Relaxed structures: Fdd2 PtF4(010) on Fm-3m CrN(100)

2 cells of PtF4(010) on 3 of CrN(100), with [001] along [01-1]; the film is strained by +4.2% and −3.0% in the plane and +0.7% along its normal. The learned potential PET-MAD placed the film on the substrate, for up to three pairs of terminations. DFT then relaxed up to 6 Å on each side of the interface, with the rest of the substrate held and the rest of the film rigid, and the same atoms of each slab alone.

The strained slab of Fdd2 PtF4(010) alone (64 F and 16 Pt atoms), relaxed in r2SCAN+rVV10:
80
Lattice="0 5.7655 0 -8.9559 0 0 0 0 33.6" pbc="T T F"
F -6.274 2.545 6.789
F -1.665 5.437 6.881
F -8.42 1.145 7.497
F -3.901 4.052 7.479
F -8.51 3.789 7.617
Pt -7.367 2.461 8.288
Pt -2.844 5.337 8.279
F -1.867 1.085 9.142
F -6.238 1.159 9.057
F -6.271 3.97 9.109
F -8.613 5.421 9.84
F -4.051 5.375 9.836
F -8.517 2.456 9.935
F -3.972 2.654 9.885
Pt -0.677 0.977 10.696
Pt -5.12 3.902 10.695
F -1.785 5.401 11.421
F -6.196 2.586 11.495
F -6.245 5.372 11.521
F -1.728 2.491 11.551
F -8.459 1.041 12.271
F -3.992 1.134 12.293
F -8.483 4.024 12.303
F -3.968 3.953 12.283
Pt -2.91 2.429 13.115
Pt -7.388 5.312 13.115
F -6.308 1.069 13.938
F -1.83 3.951 13.938
F -1.897 1.083 13.959
F -6.375 3.966 13.959
F -8.616 2.527 14.684
F -4.064 2.502 14.705
F -8.542 5.385 14.705
F -4.138 5.41 14.684
Pt -5.153 0.988 15.528
Pt -0.675 3.871 15.528
F -6.248 2.498 16.349
F -1.77 5.38 16.349
F -1.673 2.534 16.386
F -6.151 5.416 16.386
F -8.384 1.091 17.087
F -4.001 1.057 17.12
F -8.479 3.939 17.12
F -3.906 3.974 17.087
Pt -7.388 2.429 17.948
Pt -2.91 5.312 17.948
F -6.375 1.083 18.792
F -1.83 1.069 18.771
F -6.308 3.951 18.771
F -1.897 3.966 18.792
F -8.542 2.502 19.538
F -4.138 2.527 19.517
F -8.616 5.41 19.517
F -4.064 5.385 19.538
Pt -0.675 0.988 20.361
Pt -5.153 3.871 20.361
F -1.729 2.496 21.222
F -6.216 2.562 21.185
F -6.207 5.379 21.222
F -1.738 5.445 21.185
F -8.464 1.057 21.932
F -3.986 3.94 21.932
F -3.952 1.099 22.041
F -8.43 3.982 22.041
Pt -2.898 2.463 22.799
Pt -7.376 5.346 22.799
F -6.351 1.136 23.576
F -1.873 4.018 23.576
F -1.809 1.196 23.672
F -6.287 4.078 23.672
F -4.075 2.611 24.365
F -8.553 5.494 24.365
F -8.593 2.756 24.597
F -4.115 5.639 24.597
Pt -5.247 1.207 25.252
Pt -0.769 4.089 25.252
F -6.429 0.067 26.142
F -1.951 2.95 26.142
F -4.258 1.403 26.831
F -8.736 4.286 26.831
